Relaxed surfaces of ZnCu5Se4 (P-4)

Miller indices refer to the conventional cell with roughly a = 6.5 Å, c = 4.2 Å. A slab's termination, or an adsorbate's site, needn't be the most stable one. Unless it was free, the lattice is the bulk crystal's, which may come from another functional.

A (301) slab (30 Cu, 24 Se and 6 Zn atoms), relaxed in r2SCAN with the first 23 atoms held:
60
Lattice="6.4573 0 0 0 14.2843 0 0 0 25.5678" pbc="T T F"
Se 1.487 2.677 10.818
Se 1.756 9.678 10.763
Cu 3.229 6.117 10.91
Zn 0 0.869 11.87
Se 4.702 4.316 11.949
Se 4.97 11.586 12.03
Cu 5.53 6.612 12.168
Cu 4.127 13.834 12.241
Cu 2.33 4.176 12.506
Cu 0.927 11.212 12.485
Se 1.487 6.466 12.738
Se 1.756 13.467 12.682
Cu 3.229 9.906 12.83
Zn 0 4.658 13.79
Se 4.97 1.09 13.95
Se 4.702 8.104 13.869
Cu 5.53 10.4 14.088
Cu 4.127 3.338 14.16
Cu 0.927 0.717 14.405
Cu 2.33 7.965 14.426
Se 1.756 2.971 14.602
Se 1.487 10.254 14.658
Cu 3.229 13.694 14.75
Se 4.838 3.552 7.821
Se 5.157 10.823 7.764
Cu 3.448 12.263 8.178
Se 1.409 6.461 8.282
Cu 3.05 4.841 8.353
Se 1.651 13.683 8.389
Zn 5.542 5.726 8.634
Cu 5.87 12.935 8.732
Cu 3.603 9.881 9.301
Cu 3.367 2.429 9.392
Cu 1.701 11.863 9.87
Se 4.861 0.478 10.038
Cu 1.2 4.808 9.965
Se 4.796 7.643 9.977
Zn 5.956 10.629 10.042
Cu 5.688 3.087 10.053
Cu 2.44 0.154 10.49
Cu 0.906 7.283 10.515
Zn 0.053 8.268 15.617
Se 5.09 4.842 15.895
Se 4.71 11.806 15.91
Cu 5.511 14.149 16.033
Cu 4.186 7.074 16.064
Cu 0.954 4.442 16.478
Se 1.872 6.742 16.55
Cu 2.338 11.633 16.492
Se 1.483 13.865 16.452
Cu 4.334 3.067 17.199
Zn 6.237 10.698 17.415
Cu 2.507 1.338 17.568
Cu 3.624 9.891 17.652
Cu 0.23 2.346 17.817
Se 5.327 8.349 17.858
Cu 1.457 8.596 17.942
Se 4.874 0.949 18.065
Se 2.176 3.536 18.299
Se 1.749 10.785 18.767

A (301) slab (30 Cu, 24 Se and 6 Zn atoms), relaxed in r2SCAN with the first 20 atoms held:
60
Lattice="6.4573 0 0 0 14.2843 0 0 0 24.6997" pbc="T T F"
Zn 0 7.577 10.91
Se 4.702 11.023 10.989
Se 4.97 4.009 11.07
Cu 5.53 13.319 11.208
Cu 4.127 6.257 11.281
Cu 0.927 3.636 11.525
Cu 2.33 10.884 11.546
Se 1.756 5.89 11.723
Se 1.487 13.173 11.778
Cu 3.229 2.329 11.87
Zn 0 11.365 12.83
Se 4.702 0.527 12.909
Se 4.97 7.798 12.99
Cu 5.53 2.823 13.128
Cu 4.127 10.045 13.2
Cu 0.927 7.424 13.445
Cu 2.33 0.388 13.466
Se 1.756 9.678 13.642
Se 1.487 2.677 13.698
Cu 3.229 6.117 13.79
Se 4.863 10.342 6.819
Se 5.193 3.254 7.298
Cu 3.09 11.666 7.312
Se 1.423 13.243 7.315
Se 1.534 5.915 7.586
Zn 5.586 12.483 7.688
Cu 3.315 4.497 7.787
Cu 5.588 5.536 7.888
Cu 3.342 9.346 8.402
Zn 0.807 3.785 8.579
Cu 1.258 11.493 8.925
Se 4.81 0.032 9.121
Se 4.772 7.364 9.117
Cu 5.705 9.863 9.058
Cu 4.095 2.479 9.293
Cu 2.404 6.911 9.542
Cu 0.928 14.021 9.562
Se 1.797 2.045 9.862
Se 1.483 9.36 9.851
Cu 3.201 12.795 10.049
Cu 3.952 13.262 14.592
Zn 6.15 0.944 14.913
Se 4.759 4.281 14.926
Se 5.157 11.362 15.001
Cu 5.47 6.762 15.128
Cu 2.413 4.128 15.372
Se 1.547 6.422 15.539
Cu 1.035 11.048 15.584
Se 1.677 13.514 15.583
Zn 0.157 4.436 16.442
Cu 4.409 9.685 16.427
Cu 3.47 0.226 16.613
Cu 3.826 2.793 16.821
Cu 1.342 1.354 16.876
Cu 2.619 8.006 16.857
Cu 0.328 8.99 17.045
Se 5.406 1.151 17.282
Se 4.975 7.572 17.308
Se 2.247 10.255 17.444
Se 1.802 3.431 17.849

A (001) slab (15 Cu, 12 Se and 3 Zn atoms), relaxed in r2SCAN:
30
Lattice="6.4573 0 0 0 6.4573 0 0 0 24.9087" pbc="T T F"
Se 1.424 1.759 6.935
Se 5.034 4.699 6.935
Cu 5.575 2.431 7.594
Cu 0.883 4.027 7.594
Zn 0 0 8.096
Cu 3.229 3.229 8.162
Cu 2.229 1.014 9.112
Cu 4.228 5.443 9.112
Se 4.607 1.395 9.432
Se 1.85 5.063 9.432
Se 1.476 1.77 11.3
Se 4.981 4.688 11.3
Cu 5.529 2.319 11.46
Cu 0.929 4.138 11.46
Zn 0 0 12.454
Cu 3.229 3.229 12.454
Cu 2.319 0.929 13.449
Cu 4.138 5.529 13.449
Se 4.688 1.476 13.609
Se 1.77 4.981 13.609
Se 1.395 1.85 15.477
Se 5.063 4.607 15.477
Cu 5.443 2.229 15.797
Cu 1.014 4.228 15.797
Cu 3.229 3.229 16.746
Zn 0 0 16.813
Cu 2.431 0.883 17.315
Cu 4.027 5.575 17.315
Se 4.699 1.424 17.973
Se 1.759 5.034 17.973

A (110) slab (15 Cu, 12 Se and 3 Zn atoms), relaxed in r2SCAN with the first 10 atoms held:
30
Lattice="4.2471 0 0 0 9.132 0 0 0 26.5675" pbc="T T F"
Cu 3.237 2.303 11.636
Se 1.137 6.839 12.438
Zn 0 0 12.628
Cu 0 4.566 12.628
Se 1.137 2.293 12.818
Cu 3.237 6.829 13.62
Cu 1.01 0.992 14.931
Cu 1.01 3.574 14.891
Se 3.11 4.756 14.901
Se 3.11 8.942 14.921
Se 1.273 2.31 7.173
Se 0.929 6.637 7.935
Zn 0.573 4.238 8.283
Cu 0.372 0.998 8.785
Cu 3.061 7.125 8.943
Cu 2.662 2.495 9.051
Cu 0.981 8.053 10.114
Se 3.098 0.172 10.332
Cu 1.218 5.64 10.314
Se 3.255 4.382 10.381
Cu 3.27 6.871 16.197
Se 1.126 2.281 16.985
Cu 4.097 0.085 17.187
Zn 3.977 4.443 17.221
Se 1.157 6.857 17.379
Cu 3.157 2.206 18.386
Cu 1.524 8.549 18.981
Cu 1.21 5.242 19.126
Se 3.595 0.221 19.592
Se 3.299 4.311 19.585

A (201) slab (25 Cu, 20 Se and 5 Zn atoms), relaxed in r2SCAN with the first 18 atoms held:
50
Lattice="6.4573 0 0 0 10.67 0 0 0 26.7665" pbc="T T F"
Cu 2.33 9.901 11.346
Cu 5.53 1.687 11.451
Se 1.487 1.441 11.986
Se 4.97 6.605 12.211
Cu 0.927 6.156 12.591
Cu 3.229 4.808 12.695
Zn 0 10.143 12.695
Cu 4.127 8.778 12.822
Se 1.756 8.338 13.191
Se 4.702 2.849 13.393
Cu 2.33 2.612 13.916
Cu 5.53 5.068 14.021
Se 1.487 4.822 14.556
Se 4.97 9.986 14.781
Cu 0.927 9.537 15.161
Zn 0 2.854 15.265
Cu 3.229 8.189 15.265
Cu 4.127 1.489 15.392
Se 4.846 10.137 6.63
Cu 3.09 0.729 7.289
Se 1.417 2.282 7.565
Zn 5.592 1.467 7.758
Cu 3.309 8.926 8.045
Se 4.822 6.748 8.178
Cu 5.65 9.144 8.72
Cu 1.276 0.277 8.845
Cu 2.688 6.725 9.135
Se 4.828 2.985 9.543
Se 1.414 8.713 9.463
Cu 0.972 2.629 9.93
Zn 6.355 6.597 10.065
Cu 3.219 1.346 10.247
Cu 4.198 5.202 10.243
Se 1.725 4.97 10.546
Se 4.747 10.077 10.83
Se 1.729 1.105 15.73
Se 4.755 6.163 16.046
Cu 2.389 6.018 16.399
Cu 5.47 8.575 16.693
Se 1.514 8.145 17.065
Se 5.097 2.549 17.404
Cu 3.769 4.428 17.523
Zn 0.178 5.938 17.514
Cu 1.019 2.268 17.853
Cu 4.349 0.605 18.408
Se 1.692 4.48 18.589
Cu 2.561 9.552 18.593
Cu 0.273 10.551 18.859
Se 4.943 9.068 18.957
Se 2.203 1.014 19.495
